Relaxed structures: Cmcm CsCuO(110) on P4/nmm NaMgAs(001)

4 cells of CsCuO(110) on 6 of NaMgAs(001), with [001] along [120]; the film is strained by +3.3% and −5.0% in the plane and +1.6% along its normal. The learned potential PET-MAD placed the film on the substrate, for up to three pairs of terminations. DFT then relaxed up to 6 Å on each side of the interface, with the rest of the substrate held and the rest of the film rigid, and the same atoms of each slab alone.

The interface (36 As, 40 Cs, 40 Cu, 36 Mg, 36 Na and 40 O atoms), relaxed in r2SCAN+rVV10:
228
Lattice="4.3654 8.7307 0 -8.7307 8.7307 0 0 0 60.48" pbc="T T F"
Na -0.007 2.186 7.517
Na -4.372 6.552 7.517
Na -0.007 6.552 7.517
Na -4.372 10.917 7.517
Na -0.007 10.917 7.517
Na -4.372 15.282 7.517
As -2.193 4.369 8.438
As 2.172 4.369 8.438
As -6.559 8.734 8.438
As -2.193 8.734 8.438
As 2.172 8.734 8.438
As -2.193 13.099 8.438
Mg -0.012 4.365 9.995
Mg -2.193 6.549 9.997
Mg 2.173 6.549 9.997
Mg -4.378 8.73 9.995
Mg -0.012 8.73 9.995
Mg 4.353 8.73 9.995
Mg -6.558 10.915 9.997
Mg -2.192 10.915 9.997
Mg 2.173 10.915 9.997
Mg -4.378 13.095 9.995
Mg -0.012 13.095 9.995
Mg -2.193 15.28 9.997
As -0.008 2.185 11.525
As -4.373 6.55 11.525
As -0.008 6.55 11.525
As -4.373 10.916 11.525
As -0.008 10.916 11.525
As -4.373 15.281 11.525
Na -2.183 4.365 12.54
Na 2.183 4.365 12.54
Na -6.548 8.731 12.54
Na -2.183 8.731 12.54
Na 2.183 8.731 12.54
Na -2.183 13.096 12.54
Na 0 2.183 14.448
Na -4.365 6.548 14.448
Na 0 6.548 14.448
Na -4.365 10.913 14.448
Na 0 10.913 14.448
Na -4.365 15.279 14.448
As -2.183 4.365 15.493
As 2.183 4.365 15.493
As -6.548 8.731 15.493
As -2.183 8.731 15.493
As 2.183 8.731 15.493
As -2.183 13.096 15.493
Mg 0 0 17.036
Mg -2.183 2.183 17.036
Mg -4.365 4.365 17.036
Mg 0 4.365 17.036
Mg -6.548 6.548 17.036
Mg -2.183 6.548 17.036
Mg 2.183 6.548 17.036
Mg -4.365 8.731 17.036
Mg 0 8.731 17.036
Mg -6.548 10.913 17.036
Mg -2.183 10.913 17.036
Mg -4.365 13.096 17.036
As 0 2.183 18.579
As -4.365 6.548 18.579
As 0 6.548 18.579
As -4.365 10.913 18.579
As 0 10.913 18.579
As -4.365 15.279 18.579
Na -2.183 4.365 19.624
Na 2.183 4.365 19.624
Na -6.548 8.731 19.624
Na -2.183 8.731 19.624
Na 2.183 8.731 19.624
Na -2.183 13.096 19.624
Na 0 2.183 21.532
Na -4.365 6.548 21.532
Na 0 6.548 21.532
Na -4.365 10.913 21.532
Na 0 10.913 21.532
Na -4.365 15.279 21.532
As -2.244 8.718 22.535
As 2.139 4.291 22.602
As -2.103 4.391 22.556
As 2.183 8.724 22.578
As -6.518 8.775 22.581
As -2.178 13.129 22.56
Mg -4.284 4.404 24.007
Mg -0.062 8.739 24.018
Mg -2.168 10.897 24.01
Mg -2.139 2.22 24.077
Mg 2.145 6.48 24.057
Mg -6.575 6.608 24.087
Mg -2.211 6.581 24.13
Mg -8.704 8.72 24.073
Mg -4.389 13.079 24.079
Mg -0.012 4.352 24.237
Mg -4.361 8.762 24.223
Mg -6.529 10.876 24.222
As 0.063 10.947 25.522
As -4.465 6.556 25.622
As -0.038 6.602 25.633
As -4.445 15.23 25.592
As -0.003 2.115 25.736
As -4.225 10.99 25.696
Na 2.051 8.627 26.227
Na -1.913 13.01 26.172
Na -6.474 12.59 27.105
Na -1.648 9.538 27.221
Na -2.531 5.532 27.258
Na -8.075 8.493 27.381
Cs -2.204 2.484 28.634
Cs -5.22 9.191 28.558
Cs -3.311 13.676 28.777
Cs 0.104 6.866 29.042
O -0.655 9.69 29.404
O -5.939 12.259 29.401
O -2.641 5.317 29.533
O -3.616 16.569 29.554
Cu 1.294 2.891 30.201
Cu -1.034 11.287 30.178
Cu 0.288 0.682 30.316
Cu -4.205 4.71 30.259
Cu 2.454 5.041 30.337
Cu -3.148 6.897 30.277
Cu 3.583 7.237 30.337
Cu -2.128 9.102 30.274
O -0.205 2.262 31.03
O -3.641 8.472 31.048
O -1.402 12.866 30.987
O 2.089 6.62 31.154
Cs -6.21 7.036 31.918
Cs -4.114 11.379 31.912
Cs -0.851 4.87 32.02
Cs 1.406 9.365 31.965
Cs 0.512 1.566 33.861
Cs 2.695 5.931 33.861
Cs -2.762 8.114 33.861
Cs -0.579 12.479 33.861
O 0.024 4.333 34.789
O -5.432 6.515 34.789
O 2.207 8.698 34.789
O -3.25 10.881 34.789
Cu -1.522 3.723 35.544
Cu -0.427 5.907 35.541
Cu -5.883 8.09 35.541
Cu 0.661 8.088 35.544
Cu -4.796 10.271 35.544
Cu 1.756 10.273 35.541
Cu -3.701 12.456 35.541
Cu -2.613 14.636 35.544
O -3.067 3.114 36.298
O -0.884 7.479 36.298
O -6.341 9.662 36.298
O -4.158 14.027 36.298
Cs -3.56 5.876 37.23
Cs -1.377 10.242 37.23
Cs -6.834 12.424 37.23
Cs -4.651 16.79 37.23
Cs -2.142 2.628 39.124
Cs 0.041 6.993 39.124
Cs -5.416 9.176 39.124
Cs -3.233 13.541 39.124
O -2.629 5.394 40.051
O -0.447 9.76 40.051
O -5.904 11.943 40.051
O -3.721 16.308 40.051
Cu 0.194 0.421 40.804
Cu 1.281 2.601 40.806
Cu -4.175 4.784 40.806
Cu 2.376 4.786 40.804
Cu -3.081 6.969 40.804
Cu 3.464 6.967 40.806
Cu -1.993 9.149 40.806
Cu -0.898 11.334 40.804
O -0.264 1.993 41.56
O 1.919 6.358 41.56
O -3.538 8.541 41.56
O -1.355 12.906 41.56
Cs -0.757 4.755 42.492
Cs -6.214 6.938 42.492
Cs 1.426 9.12 42.492
Cs -4.031 11.303 42.492
Cs 0.661 1.506 44.386
Cs 2.844 5.872 44.386
Cs -2.613 8.055 44.386
Cs -0.43 12.42 44.386
O 0.173 4.273 45.313
O -5.283 6.456 45.313
O 2.356 8.639 45.313
O -3.101 10.821 45.313
Cu -1.372 3.663 46.068
Cu -0.278 5.848 46.066
Cu -5.734 8.031 46.066
Cu 0.81 8.028 46.068
Cu -4.646 10.211 46.068
Cu 1.905 10.213 46.066
Cu -3.552 12.396 46.066
Cu -2.464 14.576 46.068
O -2.918 3.054 46.822
O -0.735 7.42 46.822
O -6.192 9.602 46.822
O -4.009 13.968 46.822
Cs -3.411 5.817 47.754
Cs -1.228 10.182 47.754
Cs -6.685 12.365 47.754
Cs -4.502 16.73 47.754
Cs -2.133 2.496 49.647
Cs 0.05 6.862 49.647
Cs -5.407 9.044 49.647
Cs -3.224 13.41 49.647
O -2.505 5.327 50.682
O -0.322 9.693 50.682
O -5.779 11.875 50.682
O -3.597 16.241 50.682
Cu -4.118 4.761 51.318
Cu -3.018 6.951 51.326
Cu -8.474 9.133 51.326
Cu -1.936 9.127 51.318
Cu -7.393 11.309 51.318
Cu -0.835 11.316 51.326
Cu -6.292 13.499 51.326
Cu -5.21 15.675 51.318
O -0.265 2.018 51.96
O 1.918 6.384 51.96
O -3.539 8.566 51.96
O -1.356 12.932 51.96
Cs -0.657 4.79 52.963
Cs -6.114 6.972 52.963
Cs 1.525 9.155 52.963
Cs -3.931 11.338 52.963

The strained slab of Cmcm CsCuO(110) alone (40 Cs, 40 Cu and 40 O atoms), relaxed in r2SCAN+rVV10:
120
Lattice="4.3654 8.7307 0 -8.7307 8.7307 0 0 0 38.4" pbc="T T F"
Cs -2.218 2.656 7.096
Cs -0.033 7.019 7.103
Cs -5.492 9.198 7.098
Cs -3.31 13.564 7.101
O -2.621 5.41 8.055
O -0.437 9.776 8.059
O -5.893 11.96 8.053
O -3.709 16.324 8.056
Cu 0.141 0.48 8.68
Cu 1.231 2.67 8.688
Cu 2.325 4.844 8.683
Cu -4.226 4.851 8.692
Cu -3.134 7.027 8.682
Cu 3.416 7.033 8.694
Cu -2.043 9.216 8.694
Cu -0.951 11.392 8.686
O -0.377 2.098 9.325
O 1.809 6.461 9.332
O -3.651 8.644 9.33
O -1.468 13.01 9.332
Cs -0.776 4.908 10.373
Cs -6.228 7.097 10.373
Cs 1.41 9.278 10.373
Cs -4.053 11.457 10.373
Cs 0.498 1.569 12.255
Cs 2.681 5.935 12.255
Cs -2.776 8.117 12.255
Cs -0.593 12.483 12.255
O 0.011 4.336 13.183
O -5.446 6.519 13.183
O 2.193 8.701 13.183
O -3.263 10.884 13.183
Cu -1.535 3.726 13.938
Cu -0.441 5.911 13.935
Cu -5.897 8.094 13.935
Cu 0.647 8.091 13.938
Cu -4.809 10.274 13.938
Cu 1.742 10.276 13.935
Cu -3.715 12.459 13.935
Cu -2.627 14.639 13.938
O -3.081 3.117 14.691
O -0.898 7.483 14.691
O -6.355 9.665 14.691
O -4.172 14.031 14.691
Cs -3.574 5.88 15.623
Cs -1.391 10.245 15.623
Cs -6.848 12.428 15.623
Cs -4.665 16.793 15.623
Cs -2.155 2.631 17.518
Cs 0.027 6.996 17.518
Cs -5.43 9.179 17.518
Cs -3.247 13.544 17.518
O -2.643 5.398 18.445
O -0.46 9.763 18.445
O -5.917 11.946 18.445
O -3.735 16.311 18.445
Cu 0.18 0.424 19.198
Cu 1.268 2.605 19.2
Cu -4.189 4.787 19.2
Cu 2.362 4.79 19.198
Cu -3.094 6.972 19.198
Cu 3.45 6.97 19.2
Cu -2.006 9.153 19.2
Cu -0.912 11.338 19.198
O -0.278 1.996 19.954
O 1.905 6.362 19.954
O -3.552 8.544 19.954
O -1.369 12.909 19.954
Cs -0.771 4.758 20.886
Cs -6.227 6.941 20.886
Cs 1.412 9.124 20.886
Cs -4.045 11.306 20.886
Cs 0.647 1.51 22.78
Cs 2.83 5.875 22.78
Cs -2.627 8.058 22.78
Cs -0.444 12.423 22.78
O 0.16 4.277 23.707
O -5.297 6.459 23.707
O 2.342 8.642 23.707
O -3.114 10.825 23.707
Cu -1.386 3.666 24.462
Cu -0.291 5.851 24.46
Cu -5.748 8.034 24.46
Cu 0.796 8.032 24.462
Cu -4.66 10.214 24.462
Cu 1.891 10.217 24.46
Cu -3.565 12.399 24.46
Cu -2.478 14.58 24.462
O -2.931 3.058 25.216
O -0.749 7.423 25.216
O -6.206 9.606 25.216
O -4.023 13.971 25.216
Cs -3.425 5.82 26.148
Cs -1.242 10.185 26.148
Cs -6.699 12.368 26.148
Cs -4.516 16.733 26.148
Cs -2.147 2.5 28.041
Cs 0.036 6.865 28.041
Cs -5.42 9.048 28.041
Cs -3.238 13.413 28.041
O -2.519 5.33 29.076
O -0.336 9.696 29.076
O -5.793 11.879 29.076
O -3.61 16.244 29.076
Cu -4.132 4.765 29.711
Cu -3.031 6.954 29.72
Cu -8.488 9.137 29.72
Cu -1.95 9.13 29.711
Cu -7.406 11.313 29.711
Cu -0.849 11.319 29.72
Cu -6.306 13.502 29.72
Cu -5.224 15.678 29.711
O -0.279 2.022 30.354
O 1.904 6.387 30.354
O -3.553 8.57 30.354
O -1.37 12.935 30.354
Cs -0.671 4.793 31.357
Cs -6.128 6.976 31.357
Cs 1.512 9.158 31.357
Cs -3.945 11.341 31.357
